Relaxed point defects in Tl5Ag3P4S12 (C2/c)

Each is one defect in a periodic cell, named by the atoms that it adds and removes. Nearby atoms may have rearranged, and its site needn't be the most stable one. Unless it was free, the lattice is the bulk crystal's, which may come from another functional.

One Ag vacancy (Ag11P16S48Tl20), relaxed in r2SCAN+rVV10:
95
Lattice="12.8411 3.6848 0.0118 25.6822 22.1089 0.0235 -17.2144 -11.0545 12.1069" pbc="T T T"
P 26.013 19.522 0.094
P 13.18 8.44 0.262
S 17.967 15.094 0.344
S 5.148 4.007 0.413
Ag 22.493 19.465 0.436
Ag 9.655 8.436 0.538
S 26.864 16.164 0.474
S 13.96 5.074 0.555
P 6.378 2.486 0.938
P 19.198 13.583 0.907
S 23.699 17.135 1.067
S 10.827 6.144 1.179
S 8.269 3.1 1.338
S 21.081 14.231 1.293
Tl 16.255 10.263 1.509
Tl 29.205 21.321 1.464
S 26.529 19.756 2.041
S 13.682 8.607 2.197
S 5.655 1.316 2.431
S 18.483 12.425 2.409
Tl 7.695 6.392 2.837
Tl 20.597 17.487 2.834
Tl 11.729 10.842 3.039
Tl 11.759 3.826 3.052
Ag 24.58 18.503 3.05
Tl 2.882 2.661 3.288
Tl 15.797 13.836 3.264
S 4.948 4.99 3.649
S 17.896 16.098 3.681
S 9.811 8.592 3.894
S -3.03 -2.331 4.042
Tl 7.129 2.908 4.637
Tl 20.074 13.938 4.604
S 2.376 -0.62 4.715
S 15.279 10.6 4.787
S 12.68 6.166 4.898
S 25.461 17.121 5.024
P 4.273 -1.186 5.158
P 17.141 9.884 5.155
S 9.573 5.052 5.542
Ag 13.82 8.512 5.531
S 22.281 16.18 5.61
S 5.439 0.374 5.724
S 18.457 11.34 5.656
Ag 26.682 19.432 5.682
P 10.307 8.437 5.832
P -2.521 -2.58 5.991
P 11.07 6.307 6.105
P 23.821 17.341 6.219
S 11.786 9.689 6.445
Ag -5.405 -4.696 6.517
S 2.897 3.412 6.455
Ag 7.54 6.193 6.497
S 15.852 14.345 6.452
S -0.985 -1.436 6.644
P 4.193 4.879 6.978
P 17.048 15.887 6.999
S 8.672 8.62 7.065
S -4.174 -2.36 7.174
Tl 1.342 0.786 7.386
S 6.057 4.182 7.371
S 18.942 15.295 7.408
Tl 14.154 11.823 7.531
S 11.585 6.105 8.077
S 24.344 17.097 8.172
S 3.444 -1.374 8.468
S 16.356 9.758 8.487
Tl 18.404 12.087 8.794
Tl 5.498 0.922 8.921
Ag 9.579 7.276 9.04
Tl 22.304 14.775 9.034
Ag -3.289 -3.749 9.15
Tl -3.159 0.047 9.117
Tl 13.619 8.358 9.255
Tl 0.745 -2.735 9.372
S 2.79 2.344 9.693
S 15.66 13.379 9.75
S 7.595 6.054 10.024
S -5.271 -4.964 10.119
Tl 4.966 4.435 10.665
Tl -7.89 -6.564 10.753
S 0.197 0.522 10.81
S 13.022 11.608 10.838
S 10.448 8.678 11.013
S -2.398 -2.415 11.136
P 2.073 1.18 11.194
P 14.918 12.21 11.236
Ag 11.65 6.307 11.627
S 7.273 9.635 11.565
Ag -1.225 -4.77 11.746
S -5.534 -1.389 11.758
S 3.325 -0.315 11.754
S 16.128 10.678 11.773
P 8.123 6.289 11.975
P -4.769 -4.752 12.091

One S vacancy (Ag12P16S47Tl20), relaxed in r2SCAN+rVV10:
95
Lattice="12.8411 3.6848 0.0118 25.6822 22.1089 0.0235 -17.2144 -11.0545 12.1069" pbc="T T T"
P 12.488 6.204 0.233
Ag 22.475 19.391 0.314
P 13.158 8.373 0.415
S 17.801 14.989 0.354
S 5.237 4.027 0.46
S 26.88 16.166 0.602
S 14.048 5.036 0.762
Ag 9.593 8.444 0.755
P 19.139 13.584 0.937
P 6.394 2.449 0.966
S 23.694 17.107 1.015
S 8.304 2.968 1.407
S 20.969 14.331 1.35
Tl 29.247 21.252 1.406
S 10.923 6.017 1.525
Tl 16.351 10.277 1.464
S 26.42 19.808 1.945
S 5.618 1.287 2.444
S 13.793 8.562 2.368
S 18.457 12.393 2.433
Tl 20.705 17.578 2.766
Tl 7.644 6.343 2.926
Tl 11.693 10.935 3.04
Ag 24.558 18.453 3.019
Tl 15.85 14.028 3.146
Tl 2.889 2.446 3.525
Tl -0.822 0.051 3.598
S 4.828 4.882 3.655
Ag 12.17 7.139 3.651
S 18.065 16.224 3.76
S 9.666 8.703 3.923
S -2.927 -2.206 4.091
Tl 7.117 2.883 4.633
S 2.328 -0.868 4.691
S 15.424 10.849 4.762
Tl 19.907 13.915 4.794
P 17.16 9.86 5.141
S 25.39 17.105 5.05
P 4.269 -1.179 5.216
S 9.646 5.092 5.462
Ag 13.755 9.002 5.494
S 22.136 16.335 5.545
S 18.681 11.1 5.637
S 5.174 0.525 5.844
P 11.156 6.445 5.83
Ag 26.811 19.162 5.791
P 10.201 8.466 5.876
P -2.463 -2.53 6.045
P 23.73 17.359 6.23
S 2.52 3.613 6.457
S 11.623 9.798 6.477
S 16.142 14.198 6.451
Ag -5.491 -4.412 6.568
S -0.85 -1.496 6.71
Ag 7.546 5.753 6.662
P 4.033 4.889 6.968
P 17.107 15.875 7.056
S -4.116 -2.238 7.23
S 8.629 8.483 7.166
Tl 1.534 0.762 7.389
S 5.788 3.944 7.371
Tl 14.103 11.893 7.569
S 19.039 15.518 7.552
S 11.811 6.198 7.78
S 24.193 17.064 8.185
S 3.338 -1.492 8.513
S 16.345 9.816 8.491
Tl 18.401 12.127 8.642
Tl -2.777 0.088 9.006
Ag 9.796 7.055 9.035
Tl 5.451 0.757 9.13
Tl 22.184 14.647 9.056
Ag -3.458 -3.773 9.21
Tl 13.615 8.398 9.274
Tl 0.66 -2.869 9.475
S 2.822 2.36 9.724
S 15.67 13.358 9.78
S 7.72 5.899 9.993
S -5.303 -5.039 10.398
S 0.285 0.421 10.722
Tl 4.984 4.441 10.663
S 12.97 11.669 10.814
Tl -7.978 -6.619 10.891
S 10.453 8.638 10.959
S -2.479 -2.456 11.241
P 2.113 1.173 11.214
P 14.882 12.184 11.247
Ag -1.231 2.425 11.424
S 7.239 9.537 11.353
S 16.034 10.604 11.746
S 3.391 -0.295 11.8
Ag -14.052 -8.412 11.86
S -5.573 -1.453 12.016
P 8.158 6.227 11.958
P 8.766 8.436 12.098

Cl in place of one S atom (Ag12ClP16S47Tl20, charge +1), loosely relaxed in r2SCAN+rVV10:
96
Lattice="12.8411 3.6848 0.0118 0 14.7393 0 -4.3733 7.3696 12.1186" pbc="T T T"
P 0.361 4.79 0.071
Ag 3.013 10.386 0.096
P 0.298 12.191 0.097
S 5.083 4.016 0.339
S 5.227 11.366 0.279
S 1.141 1.414 0.53
S 1.191 8.823 0.472
Ag 9.598 15.863 0.493
Ag 9.757 8.548 0.598
P 6.334 2.536 0.899
P 6.424 9.878 0.942
S 10.836 6.111 1.08
S 10.842 13.443 1.086
S 8.195 17.936 1.338
S 8.273 10.556 1.378
Tl 3.558 13.964 1.386
Tl 3.44 6.557 1.537
S 0.857 5.02 2.029
S 0.882 12.389 2.03
S 5.671 8.701 2.382
S 5.612 16.111 2.397
Tl 7.69 13.829 2.842
Tl 7.737 6.362 2.905
Ag 11.731 7.496 3.033
Ag 11.748 14.863 3.018
Tl 11.757 18.43 2.962
Tl 11.701 11.062 3.087
Tl 2.887 17.432 3.276
Tl 2.944 10.027 3.425
S 4.986 12.331 3.642
S 4.966 4.983 3.654
S 9.76 8.668 4.04
S 9.795 16.077 4.025
Tl 7.132 17.644 4.619
S 2.402 6.826 4.714
Tl 7.136 10.29 4.671
S 2.397 14.155 4.68
S -0.171 9.786 4.955
S -0.194 17.155 4.971
P 4.272 6.174 5.143
P 4.276 13.528 5.115
S 9.52 12.451 5.5
Ag 0.955 4.81 5.612
S 5.533 7.669 5.632
Ag 0.967 12.15 5.618
S 5.513 15.041 5.607
S 9.518 19.8 5.563
P 10.284 8.431 5.986
P 10.304 15.816 5.97
P -1.824 9.957 6.135
P -1.828 17.314 6.182
S 2.942 10.727 6.512
Ag 7.491 13.613 6.487
S 2.907 18.121 6.494
Ag 7.482 20.958 6.503
S -1.065 5.959 6.597
S -1.043 13.307 6.631
P 4.198 12.236 6.981
P 4.191 19.598 6.992
S 8.648 15.968 7.148
S 8.63 8.607 7.156
Tl 1.369 15.454 7.313
S 6.073 11.6 7.401
S 6.056 18.932 7.397
Tl 1.342 8.104 7.486
S -1.306 9.696 8.081
S -1.3 17.084 8.129
S 3.488 13.437 8.448
S 3.502 20.797 8.474
Tl 5.563 8.368 8.818
Tl 5.616 15.695 8.776
Tl 9.494 11.092 8.981
Ag -3.247 10.918 9.1
Ag -3.269 18.311 9.102
Tl 9.478 18.411 9.08
Tl 0.78 11.88 9.237
Tl 0.741 19.397 9.208
S 2.829 9.66 9.72
S 2.845 17.011 9.685
S 7.585 13.428 10.079
S 7.567 20.814 10.075
Tl 4.955 11.791 10.669
Tl 4.954 19.229 10.708
S 0.22 7.863 10.754
Cl 0.392 15.212 10.87
S -2.353 12.344 11.027
S -2.454 19.821 11.004
P 2.08 23.252 11.219
P 2.33 15.912 11.252
Ag -1.212 9.892 11.642
S 7.332 17.031 11.554
S 7.228 24.413 11.66
S 3.467 14.387 11.776
S 3.31 21.759 11.791
P 8.116 13.665 12.021
P 8.101 21.048 12.016

Cl in place of one S atom (Ag12ClP16S47Tl20, charge -1), loosely relaxed in r2SCAN+rVV10:
96
Lattice="12.8411 3.6848 0.0118 0 14.7393 0 -4.3733 7.3696 12.1186" pbc="T T T"
P 0.496 4.762 0.079
P 0.306 12.197 0.083
Ag 9.856 8.471 0.153
S 5.229 11.217 0.157
S 4.911 3.834 0.51
Ag 9.616 15.907 0.509
S 1.113 8.861 0.616
S 1.105 1.389 0.657
P 6.596 9.94 0.983
P 6.255 17.162 0.982
Tl 3.798 6.826 1.073
S 10.8 13.517 1.116
S 10.847 6.28 1.165
Tl 3.644 13.783 1.289
S 8.107 17.864 1.434
S 8.228 10.954 1.606
S 1.106 5.067 1.985
S 0.897 12.424 2.01
S 5.573 15.952 2.448
S 5.778 8.822 2.47
Tl 7.724 6.418 2.712
Tl -0.958 7.431 2.899
Tl 7.756 13.86 2.939
Tl 11.761 18.474 2.889
Ag -1.059 11.216 3.034
Ag -0.884 4.01 3.053
Tl 2.953 17.461 3.271
Tl 2.983 10.033 3.401
S 4.986 5.075 3.661
S 5.027 12.321 3.672
S 9.853 8.797 3.946
S 9.842 16.136 4.062
Tl 7.189 10.309 4.695
S 2.428 14.153 4.726
Tl 7.076 17.619 4.661
S 2.361 6.81 4.774
S -0.176 17.139 4.905
S -0.13 9.817 4.966
P 4.298 13.517 5.141
P 4.248 6.202 5.171
S 9.482 19.86 5.316
Ag 0.993 4.743 5.541
S 9.577 12.457 5.533
S 5.551 15.017 5.645
S 5.442 7.731 5.723
Ag 1.004 12.17 5.683
P 10.318 8.47 5.888
P 10.34 15.838 6.001
P -1.876 17.341 6.017
P -1.778 9.981 6.155
Ag 7.465 20.991 6.353
S 2.983 10.728 6.542
S 2.956 18.074 6.542
S -1.024 5.914 6.623
Ag 7.525 13.579 6.572
S -1.024 13.333 6.685
P 4.228 12.238 7.024
P 4.192 19.601 7.016
S 8.648 8.601 7.057
S 8.663 15.955 7.151
S 6.084 18.987 7.392
Tl 1.392 8.141 7.536
S 6.093 11.598 7.471
Tl 1.279 15.483 7.532
S -1.427 17.062 7.958
S -1.247 9.746 8.096
S 3.522 13.483 8.456
S 3.494 20.75 8.535
Tl 5.595 15.806 8.727
Tl 5.516 8.384 8.912
Tl 9.575 11.049 8.856
Ag 9.502 14.473 9.068
Tl -3.211 14.711 9.107
Ag 9.496 21.965 9.055
Tl 0.837 19.098 9.175
Tl 0.777 12.248 9.524
S 2.816 9.768 9.816
S 2.892 16.786 9.82
S 7.549 20.786 10.118
S 7.567 13.361 10.172
Cl -0.482 15.275 10.327
S 0.257 7.81 10.721
Tl 4.914 19.107 10.765
S -2.29 12.188 10.942
Tl 4.731 12.06 10.953
S -2.457 19.744 10.959
P 2.09 23.258 11.234
Ag -1.281 9.716 11.511
P 3.194 15.841 11.625
S 7.507 17.081 11.607
S 7.248 24.442 11.639
S 2.348 14.001 11.833
S 3.341 21.775 11.771
Ag -1.301 17.46 11.856
P 8.138 13.674 12.086
P 8.072 21.072 12.051

Cl in place of one S atom (Ag12ClP16S47Tl20, atomic moments summing to 0.6 μB), relaxed in r2SCAN+rVV10:
96
Lattice="12.8411 3.6848 0.0118 0 14.7393 0 -4.3733 7.3696 12.1186" pbc="T T T"
P 0.392 4.701 0.107
P 0.303 12.145 0.084
S 5.185 11.382 0.237
S 5.238 4.038 0.283
S 1.213 8.765 0.418
Ag 9.617 15.696 0.509
S 1.186 1.37 0.596
P 6.375 2.5 0.91
Ag 9.846 8.869 0.898
P 6.489 9.985 0.941
Tl 3.609 6.636 1.144
S 10.894 13.349 1.077
S 10.873 6.047 1.191
Tl 3.554 13.918 1.38
S 8.255 17.799 1.399
S 8.245 10.838 1.49
S 0.971 5.008 2.031
S 0.885 12.316 2.017
S 5.731 8.78 2.371
S 5.541 16.134 2.391
Tl 7.672 6.348 2.843
Tl 7.662 13.92 2.923
Ag -1.086 3.934 3.012
Ag 11.705 14.84 3.005
Tl -1.024 7.354 3.083
Tl -0.971 14.752 3.058
Tl 2.963 10.043 3.367
Tl 2.853 17.394 3.387
S 4.884 4.981 3.603
S 4.993 12.368 3.685
S 9.711 8.702 3.987
S 9.81 16.124 4.036
Tl 7.08 17.66 4.615
S 2.388 6.905 4.733
Tl 7.097 10.323 4.708
S 2.347 14.12 4.714
S -0.172 17.233 4.947
S -0.206 9.788 4.979
P 4.248 6.188 5.098
P 4.237 13.55 5.153
S 9.448 12.503 5.445
S 9.555 19.811 5.489
Ag 0.932 4.912 5.558
S 5.562 7.646 5.564
Ag 0.995 12.086 5.643
S 5.425 15.099 5.66
P 10.252 8.456 5.933
P 10.306 15.837 5.982
P -1.882 9.958 6.132
P -1.831 17.366 6.119
S 3.008 10.686 6.514
Ag 7.455 13.71 6.526
S 2.827 18.19 6.543
Ag 7.481 20.886 6.451
S -1.13 6.01 6.56
S -1.018 13.29 6.65
P 4.184 12.249 7.022
P 4.161 19.64 6.976
S 8.589 8.571 7.1
S 8.639 16.04 7.14
S 6.014 18.923 7.36
Tl 1.338 8.14 7.531
S 6.079 11.68 7.454
Tl 1.295 15.481 7.483
S -1.412 9.657 8.077
S -1.303 17.166 8.062
S 3.419 13.418 8.486
S 3.544 20.866 8.47
Tl 5.635 8.389 8.762
Tl 9.416 11.034 8.929
Tl 5.571 15.635 8.908
Ag 9.431 14.569 9.064
Ag 9.55 22 9.088
Tl 0.748 11.857 9.214
Tl -3.035 14.714 9.174
Tl 0.787 19.423 9.194
S 2.821 17.075 9.691
S 2.941 9.571 9.764
S 7.576 20.766 10.042
S 7.555 13.338 10.175
Cl -0.15 14.718 10.248
Tl 4.956 19.194 10.669
S 0.234 7.892 10.765
Tl 4.854 11.841 10.811
S -2.367 12.191 11.006
S -2.464 19.802 10.982
P 2.122 23.199 11.243
P 2.365 15.989 11.316
S 7.384 16.971 11.593
Ag -1.156 9.905 11.701
S 7.209 24.346 11.669
S 3.753 14.647 11.862
S 3.248 21.646 11.867
Ag -1.274 17.567 12.033
P 8.124 21.002 11.975
P 8.126 13.591 12.108

Cl in place of one S atom (Ag12ClP16S47Tl20, charge +1), relaxed in HSE06:
96
Lattice="12.8411 3.6848 0.0118 0 14.7393 0 -4.3733 7.3696 12.1186" pbc="T T T"
P 0.352 4.779 0.07
Ag 3.021 10.358 0.087
P 0.294 12.179 0.094
S 5.093 4.005 0.337
S 5.226 11.361 0.29
S 1.175 8.826 0.474
Ag 9.602 15.866 0.469
S 1.13 1.435 0.552
Ag 9.748 8.558 0.569
P 6.335 2.527 0.893
P 6.419 9.875 0.939
S 10.842 6.124 1.067
S 10.86 13.445 1.079
S 8.184 17.927 1.335
S 8.258 10.549 1.372
Tl 3.554 13.953 1.387
Tl 3.441 6.524 1.548
S 0.841 5.023 2.017
S 0.868 12.388 2.017
S 5.662 8.703 2.37
S 5.606 16.112 2.383
Tl 7.668 13.842 2.829
Tl 7.716 6.372 2.888
Ag 11.736 7.473 3.039
Ag 11.75 14.845 3.022
Tl 11.763 18.446 2.962
Tl 11.711 11.078 3.089
Tl 2.905 17.437 3.305
Tl 2.959 10.037 3.452
S 4.972 4.978 3.671
S 4.989 12.329 3.66
S 9.809 16.082 4.042
S 9.776 8.67 4.055
Tl 7.128 17.621 4.62
S 2.414 6.819 4.717
Tl 7.134 10.268 4.672
S 2.411 14.151 4.686
S -0.179 9.79 4.971
S -0.199 17.154 4.987
P 4.272 6.164 5.148
P 4.276 13.52 5.125
S 9.526 12.47 5.481
S 9.523 19.816 5.546
Ag 0.959 4.817 5.628
S 5.525 7.658 5.626
Ag 0.971 12.16 5.634
S 5.51 15.03 5.602
P 10.293 8.417 5.989
P 10.313 15.804 5.974
P -1.833 9.967 6.132
P -1.836 17.325 6.175
S 2.943 10.74 6.519
Ag 7.486 13.607 6.462
S 2.909 18.129 6.5
Ag 7.472 20.95 6.484
S -1.072 5.935 6.622
S -1.049 13.286 6.654
P 4.195 12.245 6.977
P 4.184 19.605 6.985
S 8.64 8.596 7.144
S 8.657 15.964 7.134
Tl 1.38 15.468 7.305
S 6.058 11.603 7.393
S 6.037 18.936 7.39
Tl 1.345 8.122 7.485
S -1.319 9.69 8.066
S -1.309 17.078 8.108
S 3.483 13.438 8.437
S 3.489 20.797 8.458
Tl 5.541 8.353 8.795
Tl 5.6 15.684 8.766
Tl 9.493 11.073 8.98
Ag -3.242 10.942 9.098
Ag -3.257 18.327 9.106
Tl 9.482 18.396 9.087
Tl 0.748 19.393 9.229
Tl 0.799 11.864 9.253
S 2.837 9.663 9.734
S 2.848 17.023 9.691
S 7.605 13.429 10.092
S 7.582 20.817 10.083
Tl 4.96 11.808 10.671
Tl 4.956 19.254 10.703
S 0.236 7.873 10.76
Cl 0.424 15.237 10.874
S -2.365 12.341 11.04
S -2.465 19.822 11.014
P 2.085 23.264 11.225
P 2.33 15.936 11.257
S 7.338 17.015 11.539
S 7.24 24.396 11.639
Ag -1.209 9.886 11.665
S 3.442 14.396 11.768
S 3.305 21.771 11.789
P 8.123 13.68 12.025
P 8.11 21.061 12.014

Cl in place of one S atom (Ag12ClP16S47Tl20, charge -1), loosely relaxed in HSE06:
96
Lattice="12.8411 3.6848 0.0118 0 14.7393 0 -4.3733 7.3696 12.1186" pbc="T T T"
P 0.486 4.747 0.08
S 5.238 11.196 0.149
P 0.302 12.182 0.084
Ag 9.88 8.493 0.177
S 4.928 3.832 0.496
Ag 9.61 15.933 0.482
S 1.103 8.879 0.642
S 1.089 1.412 0.671
Tl 3.828 6.781 1.038
P 6.587 9.928 0.98
P 6.26 17.155 0.969
S 10.853 6.281 1.136
S 10.81 13.528 1.106
Tl 3.658 13.756 1.289
S 8.091 17.869 1.429
S 8.205 10.946 1.602
S 1.085 5.056 1.98
S 0.883 12.428 2.001
S 5.573 15.954 2.43
S 5.777 8.809 2.458
Tl 7.697 6.399 2.673
Tl -0.957 7.448 2.894
Tl 7.74 13.82 2.908
Tl 11.761 18.496 2.898
Ag -0.904 3.983 3.044
Ag -1.063 11.204 3.035
Tl 2.983 17.499 3.263
Tl 3.011 10.04 3.43
S 4.999 5.072 3.681
S 5.033 12.324 3.703
S 9.87 8.803 3.976
S 9.844 16.13 4.077
Tl 7.077 17.618 4.644
Tl 7.207 10.31 4.672
S 2.44 14.158 4.74
S 2.373 6.805 4.777
S -0.179 17.16 4.921
S -0.145 9.826 4.975
P 4.25 6.198 5.176
P 4.298 13.518 5.157
S 9.489 19.906 5.29
S 9.577 12.475 5.513
Ag 0.995 4.76 5.59
S 5.562 15.006 5.634
S 5.446 7.723 5.704
Ag 1.005 12.182 5.697
P 10.325 8.467 5.907
P 10.337 15.82 6.005
P -1.878 17.362 6.019
P -1.79 9.989 6.151
Ag 7.463 20.992 6.347
S 2.98 10.745 6.546
S 2.961 18.087 6.548
Ag 7.527 13.569 6.554
S -1.032 5.899 6.655
S -1.033 13.297 6.704
P 4.228 12.247 7.014
P 4.197 19.609 7.002
S 8.654 8.605 7.054
S 8.668 15.955 7.146
S 6.076 18.993 7.386
Tl 1.391 8.161 7.541
S 6.081 11.601 7.459
Tl 1.267 15.484 7.566
S -1.434 17.052 7.949
S -1.267 9.731 8.08
S 3.509 13.478 8.442
S 3.488 20.756 8.506
Tl 5.553 15.808 8.692
Tl 5.492 8.367 8.888
Tl 9.586 11.029 8.853
Ag 9.508 14.5 9.07
Tl -3.176 14.688 9.135
Ag 9.503 21.98 9.053
Tl 0.871 19.095 9.2
Tl 0.791 12.245 9.544
S 2.813 9.764 9.827
S 2.893 16.803 9.839
S 7.57 20.781 10.134
S 7.581 13.358 10.17
Cl -0.509 15.248 10.31
S 0.266 7.809 10.722
Tl 4.897 19.132 10.767
Tl 4.695 12.079 10.969
S -2.293 12.173 10.967
S -2.46 19.73 10.977
P 2.085 23.262 11.238
Ag -1.273 9.696 11.55
P 3.186 15.857 11.64
S 7.526 17.079 11.594
S 7.263 24.42 11.614
S 2.318 14.016 11.824
Ag -1.283 17.425 11.839
S 3.334 21.79 11.776
P 8.139 13.685 12.076
P 8.082 21.082 12.057

Cl in place of one S atom (Ag12ClP16S47Tl20, atomic moments summing to 0.6 μB), relaxed in HSE06:
96
Lattice="12.8411 3.6848 0.0118 0 14.7393 0 -4.3733 7.3696 12.1186" pbc="T T T"
P 0.382 4.694 0.111
P 0.299 12.129 0.08
S 5.184 11.363 0.245
S 5.24 4.028 0.286
S 1.198 8.777 0.449
Ag 9.618 15.72 0.465
S 1.177 1.39 0.609
Ag 9.825 8.868 0.85
P 6.373 2.491 0.9
P 6.473 9.97 0.94
S 10.895 13.368 1.067
S 10.876 6.061 1.174
Tl 3.593 6.594 1.158
Tl 3.554 13.902 1.378
S 8.24 17.793 1.398
S 8.226 10.811 1.475
S 0.955 5.007 2.023
S 0.867 12.323 2.004
S 5.72 8.768 2.364
S 5.538 16.133 2.375
Tl 7.664 6.364 2.836
Tl 7.649 13.926 2.905
Ag -1.083 3.908 3.015
Tl -0.968 14.775 3.045
Ag 11.707 14.822 3.009
Tl -1.025 7.371 3.09
Tl 2.99 10.044 3.403
Tl 2.863 17.406 3.401
S 4.884 4.978 3.618
S 4.996 12.369 3.702
S 9.73 8.714 4
S 9.825 16.126 4.052
Tl 7.082 17.644 4.606
S 2.402 6.904 4.739
Tl 7.1 10.307 4.704
S 2.36 14.115 4.722
S -0.218 9.79 4.989
S -0.173 17.247 4.958
P 4.247 6.181 5.106
P 4.238 13.543 5.162
S 9.453 12.52 5.422
S 9.567 19.841 5.46
Ag 0.931 4.933 5.591
S 5.564 7.63 5.557
Ag 0.994 12.091 5.657
S 5.422 15.086 5.655
P 10.26 8.451 5.936
P 10.309 15.82 5.987
P -1.892 9.965 6.127
P -1.831 17.381 6.113
Ag 7.483 20.873 6.437
S 3.012 10.7 6.518
Ag 7.455 13.702 6.499
S 2.829 18.205 6.546
S -1.14 6.002 6.579
S -1.027 13.262 6.672
P 4.187 12.257 7.012
P 4.16 19.649 6.964
S 8.6 8.57 7.091
S 8.647 16.026 7.133
S 6.069 11.684 7.447
S 6 18.932 7.357
Tl 1.332 8.173 7.539
Tl 1.299 15.493 7.486
S -1.313 17.165 8.047
S -1.428 9.649 8.059
S 3.531 20.87 8.447
S 3.417 13.412 8.475
Tl 5.607 8.383 8.734
Tl 5.542 15.624 8.908
Tl 9.427 11.018 8.967
Ag 9.441 14.584 9.068
Ag 9.552 22.016 9.085
Tl 0.748 11.859 9.227
Tl -2.997 14.699 9.189
Tl 0.809 19.416 9.198
S 2.832 17.078 9.705
S 2.933 9.582 9.774
S 7.597 20.763 10.059
S 7.571 13.338 10.185
Cl -0.101 14.709 10.27
Tl 4.956 19.232 10.661
S 0.242 7.899 10.767
Tl 4.857 11.851 10.822
S -2.374 12.188 11.025
S -2.463 19.784 11
P 2.116 23.213 11.245
P 2.37 15.989 11.317
S 7.392 16.96 11.586
S 7.226 24.325 11.629
Ag -1.155 9.903 11.717
S 3.248 21.668 11.85
S 3.735 14.632 11.853
Ag -1.284 17.562 12.032
P 8.131 21.01 11.983
P 8.131 13.606 12.108

Pd in place of one Ag atom (Ag11P16PdS48Tl20, charge +1), relaxed in r2SCAN+rVV10:
96
Lattice="12.8411 3.6848 0.0118 0 14.7393 0 -4.3733 7.3696 12.1186" pbc="T T T"
P 0.326 4.76 0.077
S 1.423 8.798 0.066
S 5.194 11.468 0.146
P 0.361 12.049 0.232
Ag 9.628 8.374 0.27
S 5.062 3.966 0.35
S 1.148 1.395 0.548
Ag 9.699 16.038 0.461
P 6.363 2.531 0.928
P 6.399 9.973 0.916
S 10.819 6.049 1.045
S 11.055 13.142 1.029
S 8.252 10.608 1.306
S 8.198 18.02 1.358
Tl 3.484 6.56 1.507
Tl 3.487 14.003 1.523
S 0.817 5.001 2.032
S 0.797 12.25 2.182
S 5.617 8.866 2.406
S 5.662 16.099 2.425
Tl 7.635 6.439 2.846
Tl 7.694 13.792 2.866
Ag 11.512 14.698 2.932
Ag 11.685 7.436 3.003
Tl 11.717 18.407 3.089
Tl -1.111 7.258 3.325
Tl 2.875 10.01 3.338
Tl 2.905 17.452 3.288
S 4.932 12.33 3.647
S 4.98 4.974 3.667
S 9.718 8.641 4.021
S 9.741 16.043 4.028
S 2.405 6.826 4.737
Tl 7.139 10.347 4.652
Tl 7.119 17.669 4.659
S 2.382 14.193 4.752
S -0.188 9.823 4.967
S -0.191 17.15 4.964
P 4.281 6.181 5.138
P 4.259 13.539 5.133
S 9.495 19.822 5.509
Ag 1.001 4.772 5.602
S 5.535 7.695 5.603
S 9.528 12.438 5.587
S 5.524 15.036 5.604
Ag 0.986 12.155 5.719
P 10.286 8.441 5.959
P 10.29 15.813 5.976
P -1.845 17.322 6.147
P -1.817 9.968 6.172
S -1.039 5.964 6.523
S 2.953 10.712 6.503
Ag 7.484 13.626 6.511
S 2.955 18.108 6.507
Ag 7.488 21.016 6.457
S -1.065 13.345 6.58
P 4.197 12.227 6.988
P 4.21 19.617 6.994
S 8.672 8.656 7.183
S 8.638 15.98 7.157
S 6.075 11.595 7.397
Tl 1.334 15.467 7.444
S 6.081 18.967 7.395
Tl 1.34 8.114 7.511
S -1.273 9.75 8.12
S -1.329 17.071 8.089
S 3.494 13.422 8.468
S 3.517 20.829 8.464
Tl 5.532 8.422 8.751
Tl 5.554 15.723 8.757
Ag -3.25 10.945 9.11
Tl 9.482 18.438 9.063
Ag -3.144 18.468 9.146
Tl 0.788 19.341 9.095
Tl -3.145 7.384 9.176
Tl 0.784 11.99 9.335
S 2.814 9.692 9.735
S 2.803 17.042 9.705
S 7.59 20.922 9.977
S 7.625 13.357 10.055
Tl 4.975 19.223 10.647
Tl 4.952 11.818 10.681
S 0.333 22.495 10.848
S -2.385 12.345 11.049
S 0.07 15.571 11.063
P 2.074 15.999 11.266
S -2.248 19.563 11.272
P 2.162 23.255 11.254
S 7.273 16.978 11.553
S 7.437 24.359 11.642
Ag -1.177 9.806 11.677
Pd -1.078 17.551 11.709
S 3.165 14.393 11.779
S 3.502 21.841 11.834
P 8.194 20.974 11.897
P 8.115 13.626 12.008
